Relaxed structures from a DFT study of these cases:
- MoO2Cl2 adsorbed on a full inhibitor layer of thiophene (bound by thiophene → C4H4S*; 2.6 per nm²) on bare Mo(110)
- the reaction MoO2Cl2 → MoOCl2* + O* at a full inhibitor layer of thiophene (bound by thiophene → C4H4S*; 2.6 per nm²) on bare Mo(110)
- MoO2Cl2 adsorbed on a full inhibitor layer of thiophene (bound by thiophene → C4H4S*; 2.6 per nm²), less one molecule per cell, on bare Mo(110)
- the reaction MoO2Cl2 → MoO2Cl* + Cl* at a full inhibitor layer of thiophene (bound by thiophene → C4H4S*; 2.6 per nm²), less one molecule per cell, on bare Mo(110)

They can include metastable forms and reference structures, such as a clean host or a free molecule. Learned potentials proposed many of the starting structures, and made any amorphous part.

A slab (C16Cl2H16Mo89O2S4), relaxed in r2SCAN+rVV10 with the first 44 atoms held:
129
Lattice="12.9631 0 0 -6.1003 11.8623 0 0 0 25" pbc="T T F"
Mo 6.482 0 6
Mo 9.15 0.539 6
Mo 11.819 1.078 6
Mo 1.525 1.618 6
Mo 4.194 2.157 6
Mo 6.863 2.696 6
Mo 9.532 3.235 6
Mo -0.762 3.774 6
Mo 1.906 4.314 6
Mo 4.575 4.853 6
Mo 7.244 5.392 6
Mo -3.05 5.931 6
Mo -0.381 6.47 6
Mo 2.288 7.01 6
Mo 4.957 7.549 6
Mo 7.625 8.088 6
Mo -2.669 8.627 6
Mo 0 9.166 6
Mo 2.669 9.706 6
Mo 5.338 10.245 6
Mo -4.957 10.784 6
Mo -2.288 11.323 6
Mo 0 0 8.223
Mo 2.669 0.539 8.223
Mo 5.338 1.078 8.223
Mo 8.007 1.618 8.223
Mo 10.676 2.157 8.223
Mo 0.381 2.696 8.223
Mo 3.05 3.235 8.223
Mo 5.719 3.774 8.223
Mo 8.388 4.314 8.223
Mo -1.906 4.853 8.223
Mo 0.763 5.392 8.223
Mo 3.431 5.931 8.223
Mo 6.1 6.47 8.223
Mo 8.769 7.01 8.223
Mo -1.525 7.549 8.223
Mo 1.144 8.088 8.223
Mo 3.813 8.627 8.223
Mo 6.482 9.166 8.223
Mo -3.813 9.706 8.223
Mo -1.144 10.245 8.223
Mo 1.525 10.784 8.223
Mo 4.194 11.323 8.223
Mo 9.149 0.539 10.446
Mo 1.519 1.607 10.435
Mo 6.884 2.697 10.443
Mo 9.517 3.236 10.415
Mo 4.58 4.866 10.407
Mo 9.895 5.919 10.445
Mo -0.381 6.482 10.416
Mo 7.626 8.083 10.443
Mo -2.645 8.636 10.444
Mo -0.007 9.169 10.429
Mo -4.978 10.773 10.436
Mo 11.829 1.083 10.454
Mo 4.173 2.171 10.471
Mo -0.776 3.784 10.49
Mo 1.904 4.313 10.465
Mo 7.236 5.378 10.491
Mo 2.298 7.001 10.468
Mo 4.974 7.561 10.467
Mo 2.647 9.692 10.493
Mo 5.321 10.227 10.457
Mo -2.295 11.311 10.489
Mo 0.363 11.856 10.451
Mo 4.202 11.364 12.546
Mo 12.933 0.011 12.581
Mo 5.363 1.091 12.573
Mo 7.992 1.646 12.615
Mo 3.05 3.253 12.57
Mo -1.869 4.799 12.637
Mo 3.408 5.963 12.587
Mo 8.808 6.988 12.564
Mo -1.58 7.556 12.586
Mo 2.693 0.48 12.684
Mo 10.636 2.178 12.713
Mo 0.444 2.599 12.654
Mo 5.61 3.762 12.673
Mo 8.362 4.298 12.705
Mo 0.661 5.338 12.729
Mo 6.109 6.441 12.681
Mo 1.084 8.021 12.661
Mo 3.811 8.638 12.715
Mo -3.884 9.685 12.662
Mo -1.117 10.247 12.738
Mo 1.522 10.753 12.705
Mo 6.481 9.157 12.795
C 7.186 3.042 14.124
C 2.699 7.416 14.126
C -2.292 9.023 14.12
C -0.692 1.461 14.156
H 3.006 6.407 14.55
H -2.01 8.002 14.544
S 4.884 0.001 14.649
H 12.455 0.47 14.646
H 7.491 2.036 14.566
C -0.658 4.617 14.636
S 8.278 5.891 14.618
S 3.733 10.245 14.627
C -1.794 3.645 14.718
S 1.044 3.98 14.67
O 6.354 9.449 14.701
C 3.128 0.212 14.862
C 11.303 2.208 14.871
C 6.077 3.565 14.88
C 6.522 6.103 14.857
C 1.567 7.898 14.866
C -3.415 9.533 14.863
C 2 10.443 14.886
C 5.72 4.933 15.001
C 1.18 9.265 14.956
C -3.784 10.904 14.963
H 10.341 4.046 15.3
H -0.768 5.439 15.344
H 5.447 2.866 15.428
H -4.053 8.841 15.409
H 0.211 9.43 15.416
H -4.757 11.062 15.421
H 2.844 1.058 15.483
H 4.759 5.097 15.482
H 6.281 6.936 15.511
H 0.979 7.199 15.46
H 1.73 11.262 15.546
H 10.685 1.724 15.625
Mo 5.533 9.774 16.342
O 5.881 11.345 16.805
Cl 7.07 8.457 17.501
Cl 3.775 8.792 17.508

A slab (C16Cl2H16Mo89O2S4, net moment 0.8 μB), relaxed in r2SCAN+rVV10 with the first 44 atoms held:
129
Lattice="12.9631 0 0 -6.1003 11.8623 0 0 0 25" pbc="T T F"
Mo 6.482 0 6
Mo 9.15 0.539 6
Mo 11.819 1.078 6
Mo 1.525 1.618 6
Mo 4.194 2.157 6
Mo 6.863 2.696 6
Mo 9.532 3.235 6
Mo -0.762 3.774 6
Mo 1.906 4.314 6
Mo 4.575 4.853 6
Mo 7.244 5.392 6
Mo -3.05 5.931 6
Mo -0.381 6.47 6
Mo 2.288 7.01 6
Mo 4.957 7.549 6
Mo 7.625 8.088 6
Mo -2.669 8.627 6
Mo 0 9.166 6
Mo 2.669 9.706 6
Mo 5.338 10.245 6
Mo -4.957 10.784 6
Mo -2.288 11.323 6
Mo 0 0 8.223
Mo 2.669 0.539 8.223
Mo 5.338 1.078 8.223
Mo 8.007 1.618 8.223
Mo 10.676 2.157 8.223
Mo 0.381 2.696 8.223
Mo 3.05 3.235 8.223
Mo 5.719 3.774 8.223
Mo 8.388 4.314 8.223
Mo -1.906 4.853 8.223
Mo 0.763 5.392 8.223
Mo 3.431 5.931 8.223
Mo 6.1 6.47 8.223
Mo 8.769 7.01 8.223
Mo -1.525 7.549 8.223
Mo 1.144 8.088 8.223
Mo 3.813 8.627 8.223
Mo 6.482 9.166 8.223
Mo -3.813 9.706 8.223
Mo -1.144 10.245 8.223
Mo 1.525 10.784 8.223
Mo 4.194 11.323 8.223
Mo 9.148 0.54 10.446
Mo 1.521 1.605 10.438
Mo 6.884 2.698 10.441
Mo 9.516 3.236 10.414
Mo 4.58 4.867 10.407
Mo 9.894 5.918 10.446
Mo -0.381 6.481 10.414
Mo 7.626 8.083 10.443
Mo -2.646 8.635 10.443
Mo -0.007 9.168 10.427
Mo -4.98 10.773 10.436
Mo 11.828 1.083 10.453
Mo 4.174 2.171 10.472
Mo -0.774 3.784 10.49
Mo 1.904 4.313 10.466
Mo 7.236 5.377 10.489
Mo 2.298 7.001 10.468
Mo 4.976 7.562 10.47
Mo 2.648 9.693 10.493
Mo 5.323 10.227 10.456
Mo -2.295 11.309 10.489
Mo 0.361 11.855 10.452
Mo 4.201 11.364 12.548
Mo 12.928 0.007 12.579
Mo 5.359 1.097 12.57
Mo 7.991 1.647 12.613
Mo 3.049 3.253 12.57
Mo -1.869 4.799 12.637
Mo 3.407 5.966 12.588
Mo 8.803 6.989 12.566
Mo -1.581 7.557 12.583
Mo 2.696 0.478 12.69
Mo 10.636 2.179 12.713
Mo 0.445 2.599 12.654
Mo 5.609 3.763 12.67
Mo 8.361 4.296 12.706
Mo 0.661 5.34 12.729
Mo 6.112 6.441 12.678
Mo 1.081 8.022 12.657
Mo 3.812 8.644 12.713
Mo -3.89 9.68 12.657
Mo -1.115 10.246 12.744
Mo 1.519 10.756 12.705
Mo 6.482 9.155 12.824
C 7.179 3.04 14.122
C 2.696 7.421 14.123
C -2.299 9.022 14.115
C -0.688 1.461 14.154
H -2.018 7.999 14.537
S 4.851 0.004 14.637
H 12.456 0.467 14.64
H 7.481 2.033 14.565
C -0.658 4.616 14.636
S 8.282 5.888 14.618
H 3.007 6.414 14.55
S 3.725 10.248 14.623
C -1.793 3.643 14.717
S 1.044 3.98 14.669
O 6.357 9.379 14.72
C 3.097 0.202 14.87
C 11.306 2.206 14.87
C 6.072 3.567 14.879
C 6.527 6.103 14.857
C 1.563 7.901 14.862
C 1.172 9.267 14.949
C -3.429 9.521 14.856
C 1.992 10.446 14.884
C 5.724 4.936 15.007
C -3.807 10.889 14.964
H 10.342 4.043 15.299
H -0.769 5.437 15.345
H 5.438 2.87 15.425
H -4.064 8.824 15.4
H 0.202 9.43 15.408
H -4.781 11.035 15.421
H 2.811 1.044 15.496
H 4.764 5.103 15.489
H 6.285 6.946 15.496
H 0.979 7.202 15.459
H 1.722 11.264 15.547
H 10.689 1.72 15.625
Mo 5.507 9.773 16.368
O 5.797 11.349 16.855
Cl 7.104 8.507 17.512
Cl 3.781 8.708 17.504

A slab (C16Cl2H16Mo89O2S4), relaxed in r2SCAN+rVV10 with the first 44 atoms held:
129
Lattice="12.9631 0 0 -6.1003 11.8623 0 0 0 25" pbc="T T F"
Mo 6.482 0 6
Mo 9.15 0.539 6
Mo 11.819 1.078 6
Mo 1.525 1.618 6
Mo 4.194 2.157 6
Mo 6.863 2.696 6
Mo 9.532 3.235 6
Mo -0.762 3.774 6
Mo 1.906 4.314 6
Mo 4.575 4.853 6
Mo 7.244 5.392 6
Mo -3.05 5.931 6
Mo -0.381 6.47 6
Mo 2.288 7.01 6
Mo 4.957 7.549 6
Mo 7.625 8.088 6
Mo -2.669 8.627 6
Mo 0 9.166 6
Mo 2.669 9.706 6
Mo 5.338 10.245 6
Mo -4.957 10.784 6
Mo -2.288 11.323 6
Mo 0 0 8.223
Mo 2.669 0.539 8.223
Mo 5.338 1.078 8.223
Mo 8.007 1.618 8.223
Mo 10.676 2.157 8.223
Mo 0.381 2.696 8.223
Mo 3.05 3.235 8.223
Mo 5.719 3.774 8.223
Mo 8.388 4.314 8.223
Mo -1.906 4.853 8.223
Mo 0.763 5.392 8.223
Mo 3.431 5.931 8.223
Mo 6.1 6.47 8.223
Mo 8.769 7.01 8.223
Mo -1.525 7.549 8.223
Mo 1.144 8.088 8.223
Mo 3.813 8.627 8.223
Mo 6.482 9.166 8.223
Mo -3.813 9.706 8.223
Mo -1.144 10.245 8.223
Mo 1.525 10.784 8.223
Mo 4.194 11.323 8.223
Mo 9.151 0.533 10.443
Mo 1.505 1.615 10.421
Mo 4.169 2.189 10.438
Mo 9.511 3.231 10.419
Mo 4.59 4.864 10.41
Mo 9.892 5.924 10.446
Mo -0.386 6.489 10.421
Mo 0.002 9.174 10.442
Mo -4.978 10.78 10.414
Mo 6.467 0.015 10.462
Mo 11.824 1.082 10.454
Mo 6.87 2.681 10.475
Mo -0.78 3.782 10.489
Mo 1.898 4.32 10.461
Mo 7.239 5.37 10.5
Mo 2.3 6.999 10.469
Mo 4.971 7.54 10.45
Mo 7.621 8.092 10.472
Mo -2.65 8.644 10.455
Mo 2.653 9.692 10.495
Mo 5.328 10.22 10.453
Mo -2.298 11.325 10.485
Mo 3.054 3.256 12.542
Mo 12.924 0.012 12.579
Mo 2.704 0.475 12.603
Mo 8.005 1.644 12.623
Mo 0.448 2.6 12.649
Mo -1.871 4.803 12.636
Mo 3.433 5.942 12.577
Mo 8.803 7.007 12.57
Mo -1.569 7.558 12.591
Mo 4.223 11.348 12.555
Mo 5.236 1.034 12.702
Mo 10.633 2.168 12.711
Mo 5.631 3.717 12.685
Mo 8.386 4.315 12.729
Mo 0.66 5.332 12.733
Mo 6.109 6.419 12.705
Mo 1.118 7.99 12.68
Mo 3.85 8.624 12.721
Mo 6.499 9.176 12.683
Mo -3.862 9.727 12.715
Mo -1.07 10.219 12.666
Mo 1.557 10.739 12.691
C 7.256 3.066 14.131
C 2.754 7.372 14.122
C -2.193 9.059 14.133
C -0.698 1.46 14.156
H 3.066 6.354 14.528
H 12.443 0.46 14.632
H 7.594 2.064 14.565
C -0.675 4.615 14.641
S 8.253 5.922 14.623
H -1.976 8.048 14.595
S 3.755 10.188 14.595
C 3.666 0.365 14.672
C -1.808 3.641 14.72
S 1.027 3.984 14.678
C -3.455 11.157 14.742
S -0.721 11.741 14.76
C 11.29 2.205 14.87
C 6.131 3.536 14.895
C 6.491 6.084 14.877
C 1.646 7.836 14.902
C -3.2 9.738 14.871
C 2.025 10.383 14.865
C 5.726 4.889 15.018
C 1.238 9.186 15
Cl 6.619 9.454 15.234
H 3.441 1.216 15.312
H 10.325 4.039 15.3
H -0.789 5.438 15.346
H -4.344 11.47 15.284
H 5.539 2.815 15.456
H 4.759 5.022 15.496
H 6.212 6.919 15.512
H 1.068 7.12 15.485
H 0.277 9.335 15.48
H 1.785 11.197 15.546
H 10.664 1.715 15.616
H -3.81 9.195 15.587
Mo 4.855 10.006 16.901
O 4.354 11.598 17.212
O 3.667 8.884 17.342
Cl 6.58 9.639 18.384

A slab (C16Cl2H16Mo89O2S4), relaxed in r2SCAN+rVV10 with the first 44 atoms held:
129
Lattice="12.9631 0 0 -6.1003 11.8623 0 0 0 25" pbc="T T F"
Mo 6.482 0 6
Mo 9.15 0.539 6
Mo 11.819 1.078 6
Mo 1.525 1.618 6
Mo 4.194 2.157 6
Mo 6.863 2.696 6
Mo 9.532 3.235 6
Mo -0.762 3.774 6
Mo 1.906 4.314 6
Mo 4.575 4.853 6
Mo 7.244 5.392 6
Mo -3.05 5.931 6
Mo -0.381 6.47 6
Mo 2.288 7.01 6
Mo 4.957 7.549 6
Mo 7.625 8.088 6
Mo -2.669 8.627 6
Mo 0 9.166 6
Mo 2.669 9.706 6
Mo 5.338 10.245 6
Mo -4.957 10.784 6
Mo -2.288 11.323 6
Mo 0 0 8.223
Mo 2.669 0.539 8.223
Mo 5.338 1.078 8.223
Mo 8.007 1.618 8.223
Mo 10.676 2.157 8.223
Mo 0.381 2.696 8.223
Mo 3.05 3.235 8.223
Mo 5.719 3.774 8.223
Mo 8.388 4.314 8.223
Mo -1.906 4.853 8.223
Mo 0.763 5.392 8.223
Mo 3.431 5.931 8.223
Mo 6.1 6.47 8.223
Mo 8.769 7.01 8.223
Mo -1.525 7.549 8.223
Mo 1.144 8.088 8.223
Mo 3.813 8.627 8.223
Mo 6.482 9.166 8.223
Mo -3.813 9.706 8.223
Mo -1.144 10.245 8.223
Mo 1.525 10.784 8.223
Mo 4.194 11.323 8.223
Mo 9.145 0.559 10.431
Mo 1.489 1.592 10.402
Mo 4.191 2.182 10.436
Mo 9.513 3.24 10.434
Mo 4.565 4.859 10.435
Mo -3.055 5.957 10.447
Mo -0.373 6.483 10.442
Mo 4.935 7.532 10.44
Mo 7.613 8.127 10.436
Mo -0.009 9.176 10.437
Mo -4.96 10.785 10.396
Mo 6.476 0.021 10.456
Mo 11.812 1.067 10.473
Mo 6.87 2.7 10.497
Mo -0.783 3.769 10.49
Mo 1.903 4.322 10.465
Mo 7.235 5.391 10.491
Mo 2.282 7.017 10.479
Mo -2.654 8.624 10.484
Mo 2.657 9.711 10.497
Mo 5.335 10.244 10.452
Mo -2.297 11.319 10.475
Mo 3.02 3.161 12.508
Mo 12.95 0.005 12.579
Mo 2.721 0.461 12.591
Mo 8 1.662 12.626
Mo -1.847 4.777 12.62
Mo 3.449 5.901 12.64
Mo 6.219 6.43 12.622
Mo -1.495 7.608 12.629
Mo 6.539 9.205 12.557
Mo 1.608 10.717 12.635
Mo 5.262 1.024 12.682
Mo 10.662 2.093 12.721
Mo 0.484 2.633 12.66
Mo 8.465 4.295 12.654
Mo 0.671 5.365 12.677
Mo 8.706 6.989 12.681
Mo 3.91 8.513 12.651
Mo -1.075 10.213 12.657
Mo 4.116 11.264 12.714
Mo 1.162 8.041 12.752
Mo -3.88 9.724 12.751
Mo 5.678 3.848 12.866
O 3.906 4.282 13.849
C -0.616 1.432 14.135
C 7.427 3.166 14.201
C 2.835 7.404 14.198
C -2.186 9.069 14.164
C 3.765 0.378 14.64
H 12.591 0.436 14.604
C -0.864 4.596 14.635
C 7.324 6.374 14.649
S 4.568 9.916 14.646
C 2.857 10.549 14.629
H 7.617 2.157 14.663
S 0.874 4.055 14.741
C 6.27 5.336 14.748
S 9.02 5.824 14.703
H 3.01 6.418 14.686
H -1.952 8.082 14.654
C 1.735 9.571 14.747
C -3.4 11.204 14.724
S -0.635 11.707 14.718
C 11.1 3.51 14.765
C 11.348 2.103 14.884
C 6.482 3.91 14.949
C 1.873 8.147 14.915
C -3.188 9.779 14.886
H 3.569 1.233 15.283
H 10.233 3.817 15.341
H -1.039 5.416 15.331
H 5.391 5.693 15.28
H 7.145 7.234 15.292
H 2.759 11.372 15.339
H -4.258 11.572 15.279
H 0.924 9.969 15.35
H 10.747 1.559 15.613
H -3.791 9.271 15.637
H 5.866 3.433 15.71
H 1.257 7.671 15.678
O 1.5 1.739 16.702
Mo 1.637 3.403 16.787
Cl 3.652 4.459 17.127
Cl -0.081 4.45 17.923

A slab (C16Cl2H16Mo89O2S4), relaxed in r2SCAN+rVV10 with the first 44 atoms held:
129
Lattice="12.9631 0 0 -6.1003 11.8623 0 0 0 25" pbc="T T F"
Mo 6.482 0 6
Mo 9.15 0.539 6
Mo 11.819 1.078 6
Mo 1.525 1.618 6
Mo 4.194 2.157 6
Mo 6.863 2.696 6
Mo 9.532 3.235 6
Mo -0.762 3.774 6
Mo 1.906 4.314 6
Mo 4.575 4.853 6
Mo 7.244 5.392 6
Mo -3.05 5.931 6
Mo -0.381 6.47 6
Mo 2.288 7.01 6
Mo 4.957 7.549 6
Mo 7.625 8.088 6
Mo -2.669 8.627 6
Mo 0 9.166 6
Mo 2.669 9.706 6
Mo 5.338 10.245 6
Mo -4.957 10.784 6
Mo -2.288 11.323 6
Mo 0 0 8.223
Mo 2.669 0.539 8.223
Mo 5.338 1.078 8.223
Mo 8.007 1.618 8.223
Mo 10.676 2.157 8.223
Mo 0.381 2.696 8.223
Mo 3.05 3.235 8.223
Mo 5.719 3.774 8.223
Mo 8.388 4.314 8.223
Mo -1.906 4.853 8.223
Mo 0.763 5.392 8.223
Mo 3.431 5.931 8.223
Mo 6.1 6.47 8.223
Mo 8.769 7.01 8.223
Mo -1.525 7.549 8.223
Mo 1.144 8.088 8.223
Mo 3.813 8.627 8.223
Mo 6.482 9.166 8.223
Mo -3.813 9.706 8.223
Mo -1.144 10.245 8.223
Mo 1.525 10.784 8.223
Mo 4.194 11.323 8.223
Mo 9.143 0.56 10.429
Mo 1.492 1.592 10.398
Mo 4.188 2.183 10.44
Mo 1.901 4.309 10.447
Mo 4.569 4.856 10.433
Mo 4.939 7.536 10.437
Mo 7.616 8.127 10.441
Mo -0.012 9.176 10.437
Mo -4.956 10.786 10.395
Mo 6.472 0.02 10.453
Mo 11.818 1.07 10.466
Mo 6.871 2.701 10.499
Mo 9.524 3.244 10.451
Mo -0.783 3.763 10.49
Mo 7.237 5.389 10.494
Mo -3.053 5.952 10.457
Mo -0.378 6.473 10.456
Mo 2.292 7.03 10.453
Mo -2.656 8.621 10.487
Mo 2.657 9.714 10.494
Mo 5.336 10.245 10.454
Mo -2.297 11.318 10.478
Mo 3.001 3.165 12.523
Mo -0.011 0.02 12.571
Mo 2.706 0.477 12.593
Mo 7.972 1.652 12.622
Mo 0.783 5.386 12.57
Mo 3.462 5.892 12.635
Mo 6.213 6.43 12.621
Mo -1.49 7.596 12.645
Mo 3.903 8.501 12.641
Mo 6.535 9.21 12.561
Mo 1.607 10.719 12.635
Mo 5.267 1.019 12.681
Mo 10.642 2.07 12.685
Mo 0.43 2.687 12.7
Mo 8.475 4.29 12.669
Mo -1.848 4.809 12.691
Mo 8.694 6.994 12.693
Mo 1.162 8.054 12.735
Mo -1.083 10.211 12.653
Mo 4.114 11.269 12.717
Mo -3.887 9.723 12.753
Mo 5.666 3.842 12.868
O 3.901 4.271 13.864
C -0.664 1.438 14.123
C 7.41 3.173 14.198
C 2.813 7.391 14.182
C -2.19 9.067 14.164
H 12.628 0.437 14.549
C 3.77 0.378 14.633
S 4.576 9.894 14.634
C 2.867 10.541 14.626
H 7.602 2.163 14.658
S 0.455 4.21 14.695
C 6.249 5.341 14.744
S 8.995 5.836 14.723
H 2.982 6.406 14.675
C 7.301 6.38 14.652
H -1.957 8.079 14.656
C 1.739 9.571 14.743
C -3.398 11.207 14.721
S -0.633 11.698 14.715
C -1.312 4.459 14.823
C 11.202 1.927 14.902
C 6.461 3.914 14.948
C 1.862 8.144 14.902
C -3.189 9.782 14.886
C 10.825 3.287 14.978
H 3.575 1.23 15.278
H 5.366 5.698 15.269
H 7.112 7.239 15.293
H 2.777 11.357 15.345
H -4.253 11.579 15.278
H 0.933 9.971 15.351
H 10.617 1.23 15.5
H 9.876 3.462 15.474
H -1.541 5.271 15.511
H -3.791 9.276 15.639
H 5.84 3.435 15.704
H 1.241 7.67 15.663
O 1.741 1.988 16.472
Mo 1.581 3.647 16.615
Cl 3.336 5.099 16.984
Cl -0.188 4.267 17.967

A slab (C12Cl2H12Mo89O2S3), relaxed in r2SCAN+rVV10 with the first 44 atoms held:
120
Lattice="12.9631 0 0 -6.1003 11.8623 0 0 0 25" pbc="T T F"
Mo 6.482 0 6
Mo 9.15 0.539 6
Mo 11.819 1.078 6
Mo 1.525 1.618 6
Mo 4.194 2.157 6
Mo 6.863 2.696 6
Mo 9.532 3.235 6
Mo -0.762 3.774 6
Mo 1.906 4.314 6
Mo 4.575 4.853 6
Mo 7.244 5.392 6
Mo -3.05 5.931 6
Mo -0.381 6.47 6
Mo 2.288 7.01 6
Mo 4.957 7.549 6
Mo 7.625 8.088 6
Mo -2.669 8.627 6
Mo 0 9.166 6
Mo 2.669 9.706 6
Mo 5.338 10.245 6
Mo -4.957 10.784 6
Mo -2.288 11.323 6
Mo 0 0 8.223
Mo 2.669 0.539 8.223
Mo 5.338 1.078 8.223
Mo 8.007 1.618 8.223
Mo 10.676 2.157 8.223
Mo 0.381 2.696 8.223
Mo 3.05 3.235 8.223
Mo 5.719 3.774 8.223
Mo 8.388 4.314 8.223
Mo -1.906 4.853 8.223
Mo 0.763 5.392 8.223
Mo 3.431 5.931 8.223
Mo 6.1 6.47 8.223
Mo 8.769 7.01 8.223
Mo -1.525 7.549 8.223
Mo 1.144 8.088 8.223
Mo 3.813 8.627 8.223
Mo 6.482 9.166 8.223
Mo -3.813 9.706 8.223
Mo -1.144 10.245 8.223
Mo 1.525 10.784 8.223
Mo 4.194 11.323 8.223
Mo 6.473 0.024 10.432
Mo 9.151 0.548 10.42
Mo 1.51 1.608 10.447
Mo 9.511 3.229 10.421
Mo 4.578 4.862 10.419
Mo 9.889 5.926 10.445
Mo -0.393 6.488 10.431
Mo -2.655 8.628 10.449
Mo 0.006 9.153 10.385
Mo 11.817 1.063 10.479
Mo 4.183 2.155 10.5
Mo 6.877 2.696 10.461
Mo -0.784 3.778 10.491
Mo 1.901 4.317 10.458
Mo 7.232 5.371 10.495
Mo 2.288 6.993 10.476
Mo 4.952 7.538 10.452
Mo 7.605 8.099 10.479
Mo 2.663 9.711 10.481
Mo 5.343 10.243 10.467
Mo -4.932 10.79 10.455
Mo -2.298 11.308 10.451
Mo -1.087 10.274 12.53
Mo 12.928 0.019 12.6
Mo 5.299 0.999 12.628
Mo 7.976 1.62 12.599
Mo 0.435 2.66 12.64
Mo 3.06 3.277 12.584
Mo -1.893 4.82 12.622
Mo 3.4 5.945 12.593
Mo 8.792 6.995 12.56
Mo -1.561 7.569 12.642
Mo 6.515 9.176 12.582
Mo 1.552 10.73 12.621
Mo 2.686 0.561 12.728
Mo 10.632 2.12 12.708
Mo 5.622 3.737 12.683
Mo 8.388 4.282 12.724
Mo 0.647 5.352 12.722
Mo 6.119 6.39 12.706
Mo 1.132 8.062 12.693
Mo 3.892 8.563 12.671
Mo -3.879 9.727 12.716
Mo 4.094 11.262 12.726
O -1.938 9.148 14.003
C -0.671 1.499 14.133
C 7.202 3.029 14.126
C 2.764 7.414 14.148
H 12.552 0.518 14.624
H 7.485 2.008 14.552
C -0.765 4.637 14.645
S 8.28 5.894 14.614
H 2.953 6.401 14.604
C 2.701 10.549 14.642
C -1.86 3.628 14.724
S 0.945 4.07 14.707
C 1.591 9.552 14.713
S 4.414 9.972 14.711
Mo -2.215 11.013 14.811
C 11.289 2.199 14.857
C 6.086 3.54 14.882
C 6.529 6.086 14.887
C 1.76 8.122 14.86
C 5.725 4.913 15.001
Cl 2.474 1.052 15.191
Cl -4.46 9.735 15.175
H 10.251 3.997 15.289
H -0.922 5.479 15.317
H 0.742 9.947 15.266
H 2.547 11.383 15.325
H 5.46 2.84 15.435
H 4.755 5.069 15.467
H 6.262 6.936 15.511
H 10.677 1.684 15.597
H 1.126 7.615 15.587
O -0.822 11.616 15.6

A slab (C12Cl2H12Mo89O2S3), relaxed in r2SCAN+rVV10 with the first 44 atoms held:
120
Lattice="12.9631 0 0 -6.1003 11.8623 0 0 0 25" pbc="T T F"
Mo 6.482 0 6
Mo 9.15 0.539 6
Mo 11.819 1.078 6
Mo 1.525 1.618 6
Mo 4.194 2.157 6
Mo 6.863 2.696 6
Mo 9.532 3.235 6
Mo -0.762 3.774 6
Mo 1.906 4.314 6
Mo 4.575 4.853 6
Mo 7.244 5.392 6
Mo -3.05 5.931 6
Mo -0.381 6.47 6
Mo 2.288 7.01 6
Mo 4.957 7.549 6
Mo 7.625 8.088 6
Mo -2.669 8.627 6
Mo 0 9.166 6
Mo 2.669 9.706 6
Mo 5.338 10.245 6
Mo -4.957 10.784 6
Mo -2.288 11.323 6
Mo 0 0 8.223
Mo 2.669 0.539 8.223
Mo 5.338 1.078 8.223
Mo 8.007 1.618 8.223
Mo 10.676 2.157 8.223
Mo 0.381 2.696 8.223
Mo 3.05 3.235 8.223
Mo 5.719 3.774 8.223
Mo 8.388 4.314 8.223
Mo -1.906 4.853 8.223
Mo 0.763 5.392 8.223
Mo 3.431 5.931 8.223
Mo 6.1 6.47 8.223
Mo 8.769 7.01 8.223
Mo -1.525 7.549 8.223
Mo 1.144 8.088 8.223
Mo 3.813 8.627 8.223
Mo 6.482 9.166 8.223
Mo -3.813 9.706 8.223
Mo -1.144 10.245 8.223
Mo 1.525 10.784 8.223
Mo 4.194 11.323 8.223
Mo 9.15 0.543 10.426
Mo 1.499 1.629 10.42
Mo 9.516 3.23 10.419
Mo 4.573 4.857 10.424
Mo 9.893 5.93 10.444
Mo -0.388 6.483 10.425
Mo -2.649 8.625 10.442
Mo 0.008 9.167 10.403
Mo -4.941 10.79 10.433
Mo 6.472 0.026 10.451
Mo 11.817 1.062 10.483
Mo 4.178 2.18 10.466
Mo 6.881 2.702 10.451
Mo -0.785 3.776 10.497
Mo 1.89 4.325 10.464
Mo 7.238 5.376 10.493
Mo 2.287 6.993 10.482
Mo 4.953 7.539 10.452
Mo 7.605 8.1 10.477
Mo 2.661 9.716 10.506
Mo 5.337 10.24 10.468
Mo -2.298 11.315 10.462
Mo -1.109 10.205 12.536
Mo 12.932 0.026 12.597
Mo 2.633 0.564 12.607
Mo 5.369 1.007 12.649
Mo 8.036 1.659 12.59
Mo 0.433 2.668 12.644
Mo 3.105 3.214 12.622
Mo -1.886 4.836 12.614
Mo 3.416 5.911 12.595
Mo 8.784 7.018 12.557
Mo -1.521 7.568 12.648
Mo 6.505 9.185 12.575
Mo 10.632 2.113 12.716
Mo 5.661 3.713 12.673
Mo 8.413 4.305 12.736
Mo 0.669 5.342 12.721
Mo 6.126 6.397 12.695
Mo 1.126 8.057 12.714
Mo 3.893 8.534 12.666
Mo 1.565 10.732 12.709
Mo 4.071 11.259 12.745
Mo -3.847 9.725 12.756
O -2.118 9.076 13.972
C -0.672 1.499 14.143
C 7.267 3.075 14.135
C 2.788 7.359 14.143
O -0.45 11.48 14.113
H 7.564 2.053 14.549
Mo -2.443 11.115 14.478
H 12.559 0.526 14.639
S 8.288 5.938 14.619
H 2.969 6.337 14.589
C 11.059 3.616 14.723
S 0.873 4.102 14.733
C -0.835 4.649 14.658
C 1.66 9.499 14.74
S 4.478 9.926 14.696
C 2.765 10.504 14.688
C 11.276 2.193 14.862
C 6.139 3.567 14.882
C 6.534 6.115 14.88
C 1.805 8.067 14.876
Cl 3.103 1.621 15.014
C 5.748 4.932 14.992
Cl -4.562 10.098 15.235
H 10.188 3.964 15.272
H -1.014 5.493 15.322
H 0.8 9.893 15.276
H 5.522 2.864 15.437
H 2.622 11.316 15.401
H 4.773 5.069 15.453
H 6.251 6.966 15.495
H 10.664 1.668 15.596
H 1.172 7.562 15.605
